Relaxed surfaces of Tl3HgBr5 (I4/mcm)

Miller indices refer to the conventional cell with roughly a = 8.7 Å, c = 16.5 Å. A slab's termination, or an adsorbate's site, needn't be the most stable one. Unless it was free, the lattice is the bulk crystal's, which may come from another functional.

A (111) slab (40 Br, 8 Hg and 24 Tl atoms), relaxed in r2SCAN with the first 24 atoms held:
72
Lattice="12.086 0 0 -6.043 17.4289 0 0 0 25.7363" pbc="T T F"
Br 3.022 8.18 11.378
Br 9.065 2.963 11.524
Br 0 5.572 11.451
Br 6.043 5.572 11.451
Tl -4.845 14.286 11.451
Tl -1.198 14.286 11.451
Br 0.973 16.557 12.291
Br 5.07 16.557 12.291
Br -3.022 11.304 12.533
Tl 3.022 5.156 12.574
Hg 3.022 0.691 12.868
Hg 9.065 0.691 12.868
Tl 0 9.405 12.868
Tl 6.043 9.405 12.868
Br 9.065 7.505 13.203
Tl 3.022 13.654 13.162
Br 0.973 2.253 13.446
Br 5.07 2.253 13.446
Br -3.022 15.847 14.212
Tl -1.198 4.524 14.285
Tl 7.241 4.524 14.285
Br 0 13.238 14.285
Br 6.043 13.238 14.285
Br 3.022 10.63 14.358
Br 2.705 9.605 7.467
Tl -3.235 15.71 7.64
Br -0.935 4.238 7.678
Br 7.125 4.499 7.816
Tl -0.055 11.953 7.822
Hg 9.221 2.694 8.033
Br 8.094 0.5 8.217
Br 0.016 14.976 8.47
Br -3.096 12.715 8.743
Br 6.04 15.563 8.694
Tl 4.859 6.462 8.77
Tl 1.201 6.739 8.928
Br -1.063 8.96 9.423
Br 2.996 3.951 9.501
Br 6.877 8.841 9.497
Tl 3.065 15.159 9.698
Hg 3.256 10.433 9.801
Tl 8.959 6.222 10.082
Hg -3.214 10.397 10.068
Tl 5.824 2.492 10.192
Tl 0.344 2.454 10.274
Br -2.841 17.333 10.355
Br 1.08 11.96 10.749
Br 5.027 12.01 10.82
Br 1.016 6.8 14.916
Br 4.963 6.85 14.987
Br 8.884 1.477 15.382
Tl 0.219 16.318 15.544
Tl 5.699 16.356 15.462
Hg -2.829 8.413 15.668
Tl -2.916 12.588 15.654
Hg 2.787 8.377 15.935
Tl 2.978 3.651 16.038
Br -0.834 9.969 16.24
Br 3.047 14.859 16.235
Br 7.106 9.85 16.313
Tl 4.842 12.071 16.808
Br 0.003 3.247 17.042
Br 9.139 6.095 16.993
Tl 1.184 12.348 16.966
Br 6.027 3.834 17.267
Br 3.992 0.881 17.52
Hg -3.178 16.116 17.703
Tl 6.098 6.857 17.914
Br -1.082 14.311 17.921
Tl 9.278 3.1 18.096
Br 6.978 14.572 18.058
Br 3.338 9.205 18.269

A (111) slab (40 Br, 8 Hg and 24 Tl atoms), relaxed in r2SCAN with the first 30 atoms held:
72
Lattice="12.086 0 0 -6.043 17.4289 0 0 0 27.9004" pbc="T T F"
Br 0.973 1.224 11.956
Br 5.07 1.224 11.956
Tl 9.065 7.252 12.239
Br 3.022 13.4 12.198
Hg 3.022 2.786 12.533
Hg 9.065 2.786 12.533
Tl 0 11.5 12.533
Tl 6.043 11.5 12.533
Tl -3.022 15.749 12.827
Br 3.022 9.601 12.868
Br -0.973 4.348 13.111
Br 7.016 4.348 13.111
Br 9.065 0.513 13.877
Tl 1.198 6.619 13.95
Tl 4.845 6.619 13.95
Br -3.022 12.725 14.023
Br 0 15.334 13.95
Br 6.043 15.334 13.95
Br -0.973 8.89 14.79
Br 7.016 8.89 14.79
Br 3.022 3.638 15.032
Tl 3.022 14.918 15.073
Tl 0 1.738 15.367
Tl 6.043 1.738 15.367
Hg -3.022 10.453 15.367
Hg 3.022 10.453 15.367
Tl 9.065 5.987 15.661
Br -3.022 17.268 15.702
Br 0.973 12.015 15.945
Br 5.07 12.015 15.945
Br -3.022 13.017 7.003
Br 3.022 14.929 8.433
Tl -3.022 15.698 8.67
Hg -3.022 12.078 9.31
Br 1.007 10.879 9.423
Br 5.036 10.879 9.423
Hg 3.022 12.589 9.385
Tl 3.022 8.474 9.847
Br 9.065 2.85 9.917
Tl 0.012 4.395 10.115
Tl 6.031 4.395 10.115
Br -1.085 14.068 10.366
Br 7.128 14.068 10.366
Br -0.089 7.349 10.989
Br 6.132 7.349 10.989
Br -3.022 10.317 11.073
Br 3.022 5.116 11.265
Tl 1.176 16.046 11.28
Tl 4.867 16.046 11.28
Br 3.022 8.309 16.883
Br -0.112 5.758 16.992
Br 6.155 5.758 16.992
Br 9.065 2.967 17.079
Tl -4.907 14.236 17.177
Tl -1.136 14.236 17.177
Br 1.017 16.636 17.487
Br 5.026 16.636 17.487
Tl 3.022 4.965 17.868
Br -3.022 11.187 17.914
Tl 0.031 10.005 18.225
Tl 6.012 10.005 18.225
Hg 3.022 0.384 18.328
Tl 3.022 13.728 18.468
Hg 9.065 0.444 18.645
Br 1.112 2.303 18.562
Br 4.931 2.303 18.562
Tl -1.131 4.127 19.37
Tl 7.174 4.127 19.37
Br 0.352 12.672 19.611
Br 5.691 12.672 19.611
Br -3.022 15.627 19.612
Br 9.065 1.639 20.871

A (112) slab (30 Br, 6 Hg and 18 Tl atoms), relaxed in r2SCAN with the first 22 atoms held:
54
Lattice="10.1651 0 0 0 12.086 0 0 0 28.9777" pbc="T T F"
Br 0.151 7.016 12.059
Tl 7.285 9.065 12.086
Br 0.151 11.113 12.059
Br 4.047 9.065 12.392
Br 6.573 0 13.049
Hg 1.49 3.022 13.049
Br 6.573 6.043 13.049
Hg 1.49 9.065 13.049
Br 9.098 3.022 13.707
Br 2.829 0.973 14.039
Tl 5.861 3.022 14.012
Br 2.829 5.07 14.039
Br 7.941 9.065 15.271
Tl 9.859 0 15.479
Tl 9.859 6.043 15.479
Tl 4.776 7.241 15.479
Tl 4.776 10.888 15.479
Br 1.611 9.065 15.687
Br 6.724 0.973 16.918
Tl 3.692 3.022 16.946
Br 6.724 5.07 16.918
Br 0.455 3.022 17.251
Br 3.676 0.97 7.155
Tl 0.79 2.854 7.198
Br 7.773 3.444 7.405
Hg 5.697 2.166 7.998
Br 0.473 5.985 8.314
Br 0.22 0.055 8.356
Br 2.772 8.767 8.471
Br 6.922 11.31 8.749
Hg 5.021 9.711 8.81
Tl 9.615 8.813 9.052
Br 6.559 7.387 9.171
Tl 2.681 0.11 10.263
Br 1.375 3.063 10.417
Tl 8.181 5.001 10.457
Tl 3.058 6.022 10.491
Br 5.324 3.007 10.587
Tl 8.355 1.333 10.865
Br 2.969 0.004 17.898
Hg 8.082 9.106 17.947
Br 3.032 6.088 18.016
Hg 8.026 2.921 18.1
Br 5.504 9.045 18.555
Br 9.425 11.181 18.84
Br 9.363 7 18.89
Tl 2.019 9.234 19.067
Tl 5.709 5.78 19.817
Tl 5.38 0.037 20.044
Tl 1.149 4.682 19.973
Br 4.002 3.018 20.152
Tl 1.398 1.023 20.418
Br 8.108 3.274 20.631
Br 2.976 10.887 21.619

A (100) slab (30 Br, 6 Hg and 18 Tl atoms), relaxed in r2SCAN with the first 18 atoms held:
54
Lattice="8.5461 0 0 0 16.3477 0 0 0 25.8434" pbc="T T F"
Br 7.097 2.421 11.473
Br 1.449 5.752 11.473
Br 1.449 10.595 11.473
Br 7.097 13.926 11.473
Tl 1.29 0 11.632
Tl 7.256 8.174 11.632
Br 4.273 0 12.922
Hg 0 4.087 12.922
Tl 4.273 4.087 12.922
Br 4.273 8.174 12.922
Hg 0 12.261 12.922
Tl 4.273 12.261 12.922
Tl 7.256 0 14.211
Tl 1.29 8.174 14.211
Br 1.449 2.421 14.37
Br 7.097 5.752 14.37
Br 7.097 10.595 14.37
Br 1.449 13.926 14.37
Br 5.973 2.393 7.349
Br 2.573 5.781 7.349
Br 2.573 10.567 7.349
Br 5.973 13.955 7.349
Tl 2.765 0 7.713
Tl 5.781 8.174 7.713
Hg 4.273 4.087 8.074
Hg 4.273 12.261 8.074
Br 0.018 0 8.608
Br 8.528 8.174 8.608
Tl 0 4.087 8.946
Tl 0 12.261 8.946
Tl 5.563 0 9.918
Br 2.882 2.375 9.938
Br 5.664 5.798 9.938
Tl 2.983 8.174 9.918
Br 5.664 10.549 9.938
Br 2.882 13.972 9.938
Tl 2.983 0 15.926
Br 5.664 2.375 15.906
Br 2.882 5.798 15.906
Tl 5.563 8.174 15.926
Br 2.882 10.549 15.906
Br 5.664 13.972 15.906
Tl 0 4.087 16.898
Tl 0 12.261 16.898
Br 8.528 0 17.235
Br 0.018 8.174 17.235
Hg 4.273 4.087 17.769
Hg 4.273 12.261 17.769
Tl 5.781 0 18.131
Tl 2.765 8.174 18.131
Br 2.573 2.393 18.494
Br 5.973 5.781 18.494
Br 5.973 10.567 18.494
Br 2.573 13.955 18.494

A (110) slab (20 Br, 4 Hg and 12 Tl atoms), relaxed in r2SCAN with the first 10 atoms held:
36
Lattice="10.1651 0 0 -2.9802 9.7185 0 0 0 26.486" pbc="T T F"
Tl 5.389 7.289 12.045
Br 3.743 0.99 12.27
Br -0.151 3.869 12.27
Br 0 0 13.243
Tl 6.879 2.43 13.243
Br 3.592 4.859 13.243
Tl 0.306 7.289 13.243
Br 7.336 5.849 14.216
Br 3.442 8.728 14.216
Tl 1.796 2.43 14.441
Br 4.074 4.745 7.043
Tl 6.425 2.731 7.546
Br 3.764 1.009 8.139
Br -0.193 3.619 8.109
Tl 5.222 7.016 8.494
Tl 2.958 3.768 9.872
Hg -1.136 5.025 10.002
Br 7.557 0.645 10.155
Br 2.363 6.997 10.198
Hg 1.966 9.595 10.166
Br 6.23 4.37 10.256
Br -1.584 7.534 10.34
Tl 0.609 1.07 10.537
Tl 4.201 5.929 15.949
Br 4.989 2.674 16.146
Br -0.343 9.229 16.23
Br 8.936 2.138 16.288
Hg 8.538 4.736 16.32
Br 0.985 5.504 16.331
Hg 5.437 0.166 16.484
Tl 6.55 8.628 16.615
Tl 1.63 2.157 17.992
Br 7.357 5.868 18.347
Br 3.4 8.478 18.377
Tl -0.148 7.59 18.94
Br -2.498 9.604 19.443
